Crystal record: K2TaSBr5 (I4mm)

K2TaSBr5 was derived from Cs2TaSBr5 (I4mm; itself a constructed crystal) by replacing Cs by K.

r2SCAN: meta-GGA DFT (our DFT code), gave the structure
HSE06: hybrid DFT (VASP), at the r2SCAN geometry
PBEsol: plane-wave DFT (our DFT code), relaxed for itself

Computing times, on virtual CPUs of a shared AMD EPYC server
Method | k-points | One run
r2SCAN (our DFT code) | 5×5×5 | 54 s on 1 CPU
PBEsol (our DFT code) | 5×5×5 | 33 s on 1 CPU
r2SCAN+rVV10 (our DFT code) | 5×5×5 | 29 s on 1 CPU
TASK (VASP) | 5×5×5 | not given
DD-r2SCANH (VASP) | 3×3×3 | not given
HSE06 (VASP) | 3×3×3 | not given
One run is the wall time to compute the 9-atom cell from scratch, at fixed geometry with those k-points, plus any analysis of its bands, orbitals and charges, which differs between methods. One run of DD-r2SCANH (VASP) leaves out the run for its permittivity.

A machine-learned potential finds that this structure, once disturbed, distorts and gains at least 15 meV per atom. The formation energy's elemental references include the Br2 molecule and the S8 molecule.

{"space_group": "I4mm (No. 107)", "abc_angstrom": [7.284, 7.284, 10.674], "angles": [90, 90, 90], "sites": [["S", "2a", 0, 0, 0.0174], ["Br", "2a", 0, 0, 0.4845], ["Br", "8c", 0.2465, 0.2465, 0.2511], ["K", "4b", 0, 0.5, 0.4994], ["Ta", "2a", 0, 0, 0.2229]]}

Ta has 5 Br at 2.56 to 2.79 and 1 S at 2.19 Å.

At 0 K, r2SCAN finds it unstable, with imaginary vibration at the zone centre (down to 32i cm⁻¹).

Property | r2SCAN | HSE06 | PBEsol
Band gap (eV) | 1.96 | 2.69 | 1.52
Formation energy (eV/atom) | −1.587 | n/a | −1.401
Volume per atom (Å³) | 31.46 | n/a | 30.16
Mean electronic permittivity | 3.58 | n/a | 4.13
Highest TO phonon at Γ (cm⁻¹) | 477 | n/a | 467

In r2SCAN the gap is direct; the valence edge is mainly Br p; the conduction edge is mainly Ta d. The hybrid DD-r2SCANH in the program VASP disagrees on the band gap, giving 3.85 eV.